Relaxed structures from a DFT study of randomly placed P atoms on Si sites in CoSi2 (Fm-3m); 12.1 per 100 lattice sites, or 18% of the Si sites

They can include metastable forms, forms that only their symmetry keeps from distorting, and reference structures, such as a clean host or a free molecule. Many lattices were held, and may come from another functional. Learned potentials proposed many of the starting structures, and made any amorphous part.

A periodic cell (69 Co, 25 P and 113 Si atoms), relaxed in PBEsol with the lattice free:
207
Lattice="5.3224 -7.9789 7.9539 -10.6136 -7.944 -2.6373 7.956 -7.9392 -10.5469" pbc="T T T"
Si -1.319 -14.58 -11.84
Co 2.659 -13.292 -10.571
Co -0.039 -15.976 -10.485
Co -2.642 -13.22 -10.504
Co 5.291 -10.608 -10.439
P -1.335 -17.286 -9.223
Si 1.399 -17.207 -9.189
Si -3.998 -14.603 -9.231
Si -1.355 -14.603 -9.212
Si 1.31 -14.578 -9.238
Si 3.97 -14.547 -9.178
Si 3.949 -11.985 -9.2
P -1.339 -11.915 -9.228
Si 1.341 -11.914 -9.25
P 3.971 -9.255 -9.238
Si 6.698 -9.261 -9.219
P 6.559 -11.92 -9.146
Co -2.668 -10.594 -7.969
Co 2.693 -10.546 -7.95
Co 5.278 -7.97 -7.971
Co 0.014 -18.535 -7.902
Co -2.675 -16.009 -7.931
Co -5.338 -13.239 -7.943
Co -0.031 -13.226 -7.921
Co 8.012 -10.679 -7.928
Co 2.652 -15.795 -7.787
Co 5.312 -13.247 -7.815
Si 6.597 -9.311 -6.658
P 1.342 -19.822 -6.605
Si 3.998 -17.269 -6.616
Si -1.3 -17.221 -6.575
Si 1.33 -17.198 -6.565
Si -4.003 -14.559 -6.634
Si -1.394 -14.584 -6.618
P 1.228 -14.535 -6.567
Si -6.664 -11.899 -6.64
Si -4.007 -11.909 -6.616
Si -1.343 -11.896 -6.569
Si 1.342 -11.878 -6.639
Si 3.976 -11.861 -6.562
Si -3.995 -9.277 -6.579
Si -1.309 -9.293 -6.566
Si 1.339 -9.271 -6.56
Si 3.955 -6.621 -6.621
P 4.033 -14.561 -6.522
Si 6.654 -14.599 -6.506
Si 6.682 -11.954 -6.499
Si 9.293 -11.995 -6.52
Si 3.992 -9.255 -6.541
Co 2.661 -18.574 -5.286
Co 2.622 -13.28 -5.293
Co -2.675 -13.243 -5.297
Co -5.352 -10.613 -5.25
Co -2.66 -7.957 -5.28
Co -0.041 -15.87 -5.246
Co 5.232 -15.924 -5.2
Co 0.043 -10.643 -5.218
Co 5.365 -10.579 -5.206
Co 2.655 -7.928 -5.243
Co 8.002 -13.319 -5.15
Si 3.977 -19.93 -3.957
Si 1.343 -17.226 -3.991
Si -3.982 -14.564 -3.972
Si -3.964 -11.906 -3.983
Si 4.012 -11.937 -3.961
Si -9.264 -9.278 -3.977
Si -4.005 -6.596 -4.019
Si 1.361 -19.895 -3.913
Si 6.645 -19.903 -3.91
P 3.969 -17.288 -3.934
Si 9.341 -17.28 -3.932
P -1.334 -17.165 -3.891
Si 6.648 -17.243 -3.907
P 12.043 -14.66 -3.925
Si 1.351 -14.633 -3.903
Si 6.591 -14.603 -3.87
P 9.305 -14.625 -3.921
Si -1.364 -14.529 -3.949
Si 3.974 -14.528 -3.861
P 1.319 -11.965 -3.948
P -6.589 -11.928 -3.924
Si -1.355 -11.925 -3.936
Si 6.664 -11.94 -3.895
Si 9.284 -11.885 -3.909
Si -3.99 -9.264 -3.941
Si -1.326 -9.268 -3.927
Si 3.927 -9.288 -3.931
P 6.655 -9.286 -3.913
Si -6.628 -9.218 -3.944
Si 1.321 -9.242 -3.913
Si -1.336 -6.641 -3.928
Si 1.34 -6.599 -3.901
Si 3.975 -6.602 -3.932
Si 1.322 -3.96 -3.937
Co 10.712 -13.298 -2.74
Co -7.922 -10.644 -2.658
Co 5.331 -7.981 -2.661
Co 5.25 -18.582 -2.606
Co 0.01 -18.494 -2.649
Co 2.694 -15.985 -2.608
Co 8.039 -15.928 -2.61
Co 0.029 -13.269 -2.626
Co -5.262 -13.217 -2.589
Co 2.618 -10.695 -2.632
Co -2.68 -10.605 -2.601
Co -5.285 -7.896 -2.605
Co 0.001 -7.928 -2.579
Co -2.71 -5.331 -2.598
Co 2.692 -5.236 -2.563
Co -2.674 -15.88 -2.533
Co 5.319 -13.179 -2.509
Co 7.979 -10.542 -2.548
Si -9.268 -9.284 -1.364
Si 1.28 -19.899 -1.299
Si -1.324 -17.261 -1.264
P 1.363 -17.258 -1.313
Si 6.634 -17.249 -1.298
P -4.04 -14.584 -1.303
P -1.249 -14.586 -1.307
Si 1.418 -14.555 -1.298
Si 4.023 -14.627 -1.253
Si 6.66 -14.628 -1.274
Si 9.338 -14.554 -1.302
Si 11.971 -14.588 -1.264
Si 9.375 -11.962 -1.335
Si -6.608 -11.914 -1.284
P -3.958 -11.878 -1.305
Si -1.303 -11.902 -1.337
P 3.934 -11.912 -1.291
P 6.712 -11.91 -1.282
Si -6.608 -9.282 -1.308
Si -1.337 -9.26 -1.275
Si 1.294 -9.311 -1.292
Si 3.96 -9.287 -1.338
Si -3.974 -9.236 -1.305
Si 6.601 -9.228 -1.274
Si -6.695 -6.657 -1.298
P -3.983 -6.624 -1.312
Si -1.294 -6.578 -1.272
Si 1.32 -6.575 -1.271
Si 4 -6.645 -1.307
Si -3.997 -3.951 -1.296
Si -1.36 -3.965 -1.327
Si 1.258 -3.934 -1.341
Si 4.032 -17.223 -1.228
Si 1.296 -11.938 -1.236
Co -2.667 -13.289 -0.069
Co 0.059 -15.926 -0.049
Co 2.724 -13.219 0.025
Co 7.98 -13.231 -0.035
Co 5.322 -10.662 -0.034
Co -5.246 -10.613 0.013
Co 2.637 -7.971 -0.009
Co -2.684 -7.877 0.006
Co 5.351 -15.933 0.069
Co -0.047 -10.639 0.079
Co -0.023 -5.185 0.109
Si -1.303 -17.249 1.334
Si -1.305 -14.624 1.316
Si 1.367 -14.585 1.326
P -1.353 -11.977 1.301
Si -6.625 -11.927 1.307
Si 9.291 -11.934 1.322
P 6.617 -9.366 1.326
Si 3.951 -9.307 1.279
Si -1.343 -9.229 1.336
Si 1.297 -6.66 1.328
Si 3.949 -6.644 1.305
P 1.412 -3.97 1.314
Si -3.979 -14.598 1.359
Si 4.002 -14.597 1.377
Si 6.673 -14.586 1.367
Si -4.001 -11.977 1.351
Si 6.626 -12.005 1.363
Si 1.397 -11.903 1.37
Si 4.027 -11.938 1.414
Si 1.324 -9.294 1.364
Si -3.962 -9.245 1.354
Si -1.325 -6.629 1.369
Co -0.019 -13.226 2.586
Co -2.62 -10.661 2.599
Co 7.92 -10.608 2.625
Co 5.326 -8.007 2.603
Co 2.64 -5.293 2.611
Co -2.625 -15.905 2.655
Co -5.357 -13.269 2.704
Co 5.329 -13.291 2.717
Co 2.713 -10.565 2.728
Co -0.01 -7.959 2.687
Si 3.989 -6.617 3.917
Si -3.931 -14.593 3.989
Si -1.282 -14.575 3.979
Si -3.917 -11.97 3.973
Si 3.965 -11.999 4.017
Si -1.306 -11.944 4.004
Si 1.338 -11.947 3.988
Si -1.339 -9.307 3.994
Si 1.315 -9.274 4.005
P 4.011 -9.257 3.979
Si 6.661 -9.291 4.005
Si 1.36 -6.655 3.966
Co -5.274 -15.919 5.298
Co -2.63 -13.29 5.32
Co 0.013 -10.616 5.326
Co 5.254 -10.575 5.281
Co 2.73 -7.948 5.334
Si 3.979 -9.34 6.694

A periodic cell (69 Co, 25 P and 113 Si atoms), relaxed in PBEsol with the lattice free:
207
Lattice="7.9727 7.9818 -5.3214 -10.5842 7.942 -2.6514 0.0011 7.9377 13.2392" pbc="T T T"
Si -3.934 14.597 -6.664
Si -1.286 14.602 -6.652
Co 0.013 10.581 -5.258
Co -2.614 13.276 -5.32
P -3.87 11.993 -4.07
Si 3.997 6.642 -3.999
P -4.019 9.218 -3.958
P -1.259 9.33 -3.955
Si 1.37 9.259 -3.956
Si 3.997 9.298 -4.007
Si 6.647 9.293 -3.984
Si -1.275 11.978 -3.996
Si 1.36 11.952 -3.98
Si 3.98 11.956 -3.966
Si -3.909 14.624 -4.041
Si -1.297 14.628 -3.998
Si 1.34 14.615 -3.992
P -6.635 11.867 -3.944
Co -5.281 7.949 -2.666
Co -0.061 7.872 -2.66
Co 5.303 7.967 -2.651
Co -7.944 10.627 -2.678
Co -2.699 10.598 -2.739
Co -5.241 13.178 -2.718
Co 0.008 13.279 -2.66
Co 2.671 10.608 -2.643
Co -2.703 15.955 -2.642
Co 2.715 5.346 -2.508
P -3.97 14.563 -1.461
Si -1.347 3.932 -1.393
Si -3.975 3.972 -1.359
Si -1.348 9.304 -1.356
Si 6.632 9.339 -1.391
Si -1.311 11.939 -1.371
Si -1.296 14.626 -1.371
Si -1.299 17.272 -1.414
Si 1.259 3.967 -1.326
Si -6.629 6.623 -1.325
Si -3.987 6.609 -1.324
P -1.417 6.633 -1.342
P 1.282 6.612 -1.322
P 4.089 6.671 -1.331
Si -3.953 9.217 -1.305
Si -9.276 9.303 -1.328
Si -6.625 9.274 -1.342
Si 1.321 9.281 -1.344
Si 3.993 9.315 -1.314
Si -6.642 11.915 -1.304
P -3.974 11.855 -1.343
Si 1.331 11.934 -1.328
Si 4.018 11.946 -1.328
Si 1.348 14.581 -1.346
P -3.934 17.27 -1.299
Co 2.661 7.859 -0.07
Co -2.738 13.281 -0.117
Co -5.181 15.838 -0.074
Co 0.029 16.009 -0.069
Co -0.001 0.018 0.011
Co -2.63 2.68 0.023
Co -5.284 5.299 0.008
Co -0.104 5.357 -0.028
Co -2.584 7.939 0.047
Co -7.956 7.969 -0.002
Co -5.245 10.609 -0.043
Co -0.039 10.579 -0.007
Co 2.671 13.266 -0.013
Co -2.602 18.504 0.015
Co 5.35 10.584 0.059
Si -1.287 14.579 1.187
P -1.333 3.953 1.305
Si 1.31 4.01 1.269
P -1.34 6.628 1.328
Si 1.323 6.616 1.332
Si 3.968 6.573 1.334
Si 1.343 9.247 1.288
Si 3.96 9.233 1.302
Si -9.294 9.271 1.309
Si -6.617 9.299 1.277
Si -3.987 9.265 1.339
P -1.31 9.316 1.31
Si -6.546 11.938 1.321
Si -3.928 11.896 1.326
Si 1.324 11.933 1.289
Si 3.978 11.935 1.329
Si -1.34 11.986 1.272
Si -6.604 14.577 1.301
P -3.91 14.589 1.328
Si 1.342 14.626 1.28
Si 3.967 14.598 1.317
Si -3.974 17.235 1.336
P -1.28 17.226 1.302
Si 1.42 17.258 1.259
Si -1.268 19.909 1.303
Si -4.008 6.632 1.354
P -9.286 11.958 1.353
Si 6.656 11.951 1.358
Co -2.556 5.313 2.641
Co -0.083 7.943 2.603
Co -7.952 10.641 2.616
Co -2.576 10.574 2.615
Co 2.648 10.576 2.616
Co -5.203 13.31 2.599
Co -0.025 13.31 2.598
Co -2.569 15.881 2.584
Co 0.038 18.492 2.605
Co -2.601 21.194 2.639
Co -0.01 2.757 2.663
Co 2.601 5.277 2.692
Co -5.336 7.996 2.69
Co 5.31 13.28 2.65
Co 2.664 15.957 2.652
P -6.64 9.316 3.935
Si 3.996 9.251 3.94
Si -3.912 11.94 3.948
Si -1.277 11.922 3.946
Si 1.33 11.946 3.905
Si -6.574 11.984 3.924
P -1.278 14.606 3.932
Si 1.376 14.556 3.902
P 1.351 17.236 3.941
Si -3.938 19.869 3.947
Si -3.994 6.615 3.981
P -1.289 6.617 3.977
Si 1.323 6.68 3.954
Si -3.877 9.243 3.969
Si -1.285 9.307 4.028
Si 1.326 9.273 3.954
Si -9.272 11.893 4.02
Si 3.958 11.937 3.965
Si 6.638 11.938 3.981
Si -6.543 14.596 3.976
Si -3.948 14.624 3.988
Si 3.975 14.587 3.986
Si 6.668 14.583 3.985
Si -6.602 17.233 3.976
Si -3.944 17.228 3.956
Si -1.326 17.253 3.962
Si -1.283 19.866 3.956
Si -1.354 3.966 4.069
Co -5.28 10.572 5.199
Co -2.573 13.321 5.244
Co 0.054 15.904 5.226
Co 2.648 18.533 5.23
Co -2.557 7.858 5.315
Co 2.657 7.934 5.299
Co 0.071 10.644 5.319
Co 5.294 10.599 5.275
Co -7.937 13.264 5.252
Co 2.585 13.254 5.348
Co -5.256 15.936 5.322
Co 5.337 15.914 5.273
Co -2.62 18.542 5.296
Co 0.042 21.193 5.273
Co 0 5.368 5.356
P 1.408 6.626 6.601
Si -3.945 9.254 6.593
Si -1.271 9.291 6.607
Si 1.353 9.269 6.63
Si -6.612 11.894 6.583
Si -3.945 11.928 6.554
P 1.36 11.893 6.622
Si 4.007 11.934 6.613
Si -1.314 11.959 6.593
Si -6.6 14.576 6.6
Si -3.933 14.591 6.64
Si -1.303 14.62 6.607
Si 4.032 14.576 6.59
Si 6.657 14.581 6.618
P 1.346 14.651 6.576
Si -6.598 17.249 6.644
Si -3.93 17.238 6.639
Si -1.288 17.225 6.596
Si 4.005 17.245 6.6
Si 1.348 17.265 6.617
Si -3.942 19.872 6.59
Si -1.277 19.875 6.601
Si 1.35 19.874 6.616
P -1.378 6.58 6.708
Si -9.254 14.543 6.654
Co 0.026 7.846 7.864
Co -2.617 10.6 7.892
Co 2.643 10.643 7.949
Co -5.284 13.221 7.899
Co 5.316 13.247 7.941
Co 0.108 13.285 7.874
Co -7.934 15.887 7.929
Co 2.651 15.883 7.895
Co -5.244 18.573 8.043
Co -2.576 15.931 8.058
Si -1.302 9.227 9.234
Si 1.331 9.242 9.229
Si -6.618 11.921 9.232
Si -3.964 11.894 9.244
Si -1.282 11.9 9.199
Si -4.006 14.525 9.246
P -1.273 14.491 9.191
Si -3.911 9.273 9.251
Si 4.001 11.94 9.278
Si 1.37 11.957 9.319
Si -6.623 14.539 9.255
Si -9.254 14.557 9.276
Si 1.415 14.561 9.283
Si -6.65 17.18 9.266
Co 0.01 10.586 10.543
Co -2.594 13.274 10.533
Si -1.318 9.263 11.903
Si 1.31 9.258 11.902

A periodic cell (69 Co, 25 P and 113 Si atoms), relaxed in PBEsol with the lattice free:
207
Lattice="10.606 -2.6324 7.9464 2.6712 13.2471 0.0022 -5.3086 2.6448 13.2558" pbc="T T T"
Si 1.333 1.327 1.348
Si 1.286 3.984 1.3
Si 1.293 6.609 1.34
Si 4.017 11.877 1.317
Si 1.313 9.255 1.366
Co 2.65 -0.043 2.646
Co 2.695 5.279 2.624
Co 0.04 2.679 2.71
Co 2.656 10.577 2.677
Si 1.31 11.917 3.944
Si -1.342 1.299 3.969
Si 1.311 1.258 3.996
Si 3.916 1.322 3.971
P 1.328 4.009 3.962
Si 4.023 3.972 3.991
Si 4.022 6.597 4.029
Si 6.642 6.604 3.989
Si 1.386 6.658 3.974
Si 1.332 9.271 4.004
Si 4.021 9.271 4.002
Si 6.645 9.256 3.959
Si 4.014 11.882 4.006
Si 6.658 11.902 3.976
Co 5.323 0.024 5.256
Co 7.943 2.617 5.301
Co 2.602 2.72 5.274
Co 0.01 5.323 5.267
Co 2.696 7.952 5.32
Co 7.964 7.96 5.301
Co -0.052 10.637 5.335
Co 2.635 13.183 5.326
Co 5.331 5.229 5.396
Co 5.39 10.554 5.355
Si 9.318 4.006 6.535
Si 6.624 -1.333 6.628
Si -1.343 1.324 6.613
Si 1.302 1.326 6.613
Si 3.956 1.335 6.583
Si 6.585 1.308 6.638
P 9.264 1.331 6.624
Si -1.335 3.949 6.607
P 6.7 3.946 6.62
P 3.897 3.983 6.6
Si 1.38 6.621 6.626
Si 6.66 6.634 6.613
Si 9.316 6.613 6.583
Si 1.324 9.247 6.631
P 6.697 9.263 6.608
Si 9.327 9.276 6.594
P 1.368 11.887 6.596
Si 4.047 11.917 6.636
Si 6.682 11.956 6.642
Si 1.277 3.985 6.658
P -1.217 6.619 6.66
Si 4.048 6.678 6.678
Si 3.998 9.283 6.664
Co 2.664 0.04 7.942
Co 7.974 0.04 7.92
Co 5.273 2.741 7.858
Co 10.523 2.667 7.939
Co 2.691 5.294 7.927
Co 7.966 5.259 7.922
Co 2.629 10.621 7.927
Co -0.006 13.132 7.857
Co -0.028 2.642 7.95
Co 0.016 7.916 7.97
Co 5.441 8.017 8.017
Co 10.615 7.955 7.956
Co 7.956 10.522 8.001
Si -1.356 1.286 9.241
Si 6.624 1.381 9.248
Si 1.318 3.979 9.248
P 9.26 3.983 9.226
P 6.699 6.597 9.245
Si 9.3 6.62 9.217
Si 6.613 -1.258 9.256
Si 9.301 -1.305 9.278
Si 1.323 1.342 9.293
Si 9.276 1.296 9.316
Si 3.966 1.396 9.265
Si -1.335 3.989 9.268
Si 3.98 4.009 9.304
Si 6.595 3.968 9.26
Si -1.311 6.617 9.323
Si 1.345 6.601 9.299
Si 3.96 6.68 9.273
Si -1.272 9.283 9.31
Si 1.315 9.296 9.299
Si 3.952 9.3 9.294
P 9.352 9.268 9.25
Si 11.986 9.283 9.264
Si -1.314 11.897 9.286
Si 1.323 11.913 9.283
Si 4 11.942 9.257
Si 6.655 11.985 9.28
P 6.608 9.36 9.366
Co 5.365 5.379 10.549
Co 7.978 7.981 10.549
Co 10.584 10.601 10.546
Co 5.306 0.08 10.594
Co -2.672 2.645 10.564
Co 2.637 2.71 10.645
Co 7.988 2.724 10.576
Co 0.022 5.272 10.647
Co 10.507 5.279 10.64
Co -2.689 7.984 10.563
Co 2.623 7.972 10.631
Co 5.323 10.621 10.607
Co 2.659 13.224 10.608
Co 0 10.652 10.707
Si -1.338 1.336 11.901
Si 1.349 1.287 11.923
Si 9.246 1.323 11.927
Si 6.615 1.401 11.935
P 9.288 3.912 11.919
Si -3.973 3.983 11.94
Si -1.379 3.973 11.92
P 1.317 3.973 11.931
Si 4.029 4.035 11.881
Si 6.627 4.026 11.897
Si -1.344 6.624 11.908
Si 3.97 6.634 11.917
Si 6.651 6.651 11.939
P 9.281 6.701 11.922
Si -1.344 9.236 11.932
Si 3.961 9.31 11.937
Si 9.266 9.354 11.919
P 1.405 11.933 11.868
Si 6.671 11.963 11.904
Si 9.279 11.952 11.916
Si -1.28 14.581 11.94
Si 3.993 1.388 11.96
Si 1.299 6.653 11.965
Si 1.286 9.237 11.989
Si 6.637 9.302 11.957
P -1.372 11.884 11.985
Si 4.034 11.941 11.951
Co 7.933 0.028 13.23
Co 0.014 2.66 13.193
Co 2.638 5.256 13.239
Co 8.077 5.267 13.235
Co 5.308 7.958 13.234
Co 0.058 13.114 13.209
Co -5.275 2.639 13.27
Co 5.31 2.788 13.327
Co -2.63 5.324 13.298
Co -2.641 10.576 13.299
Co 7.943 10.619 13.318
Co 2.588 10.665 13.26
Co 5.385 13.251 13.3
Co -0.101 7.919 13.364
P 6.691 4.027 14.548
Si 3.981 6.649 14.543
Si 6.662 6.637 14.517
Si 1.334 14.574 14.528
Si 1.32 1.334 14.573
Si 6.618 1.335 14.58
Si 3.98 1.385 14.602
Si -1.333 3.92 14.581
Si 1.27 3.971 14.554
P 3.91 4.006 14.592
P -1.329 6.537 14.626
Si 1.349 6.602 14.591
Si 9.306 6.626 14.632
Si 1.349 9.238 14.58
P -1.338 9.308 14.61
Si 3.982 9.313 14.568
Si 6.598 9.253 14.593
P 9.197 9.263 14.583
Si -1.344 11.933 14.619
P 1.306 11.889 14.627
Si 4.001 11.937 14.558
P 6.662 11.947 14.595
Si 9.321 11.966 14.572
Co 7.983 2.742 15.826
Co 5.34 5.273 15.826
Co 2.619 13.211 15.846
Co 5.276 -0.002 15.891
Co 2.622 2.733 15.915
Co 0.003 5.271 15.929
Co 7.944 7.929 15.913
Co 2.673 7.95 15.896
Co -0.001 10.564 15.882
Co 5.358 10.657 15.874
Si 1.309 1.291 17.192
Si 3.964 1.35 17.237
Si 6.617 1.363 17.206
P 1.31 3.979 17.243
Si 4.017 3.993 17.219
Si 6.631 3.954 17.242
Si 1.339 6.639 17.208
Si 3.973 6.597 17.188
P 6.63 6.607 17.171
Si 4.01 9.297 17.199
Si 6.657 9.33 17.227
Si 3.989 11.93 17.209
Si 9.3 11.894 17.203
Si 6.671 11.926 17.283
Co 5.359 7.911 18.471
Co 5.279 2.7 18.593
Co 8.015 10.563 18.612
Co 5.313 13.251 18.55
Si 3.982 1.297 19.884
Si 6.648 4.006 19.893
Si 6.623 6.631 19.914
Si 6.611 9.256 19.88
Si 6.663 11.927 19.893
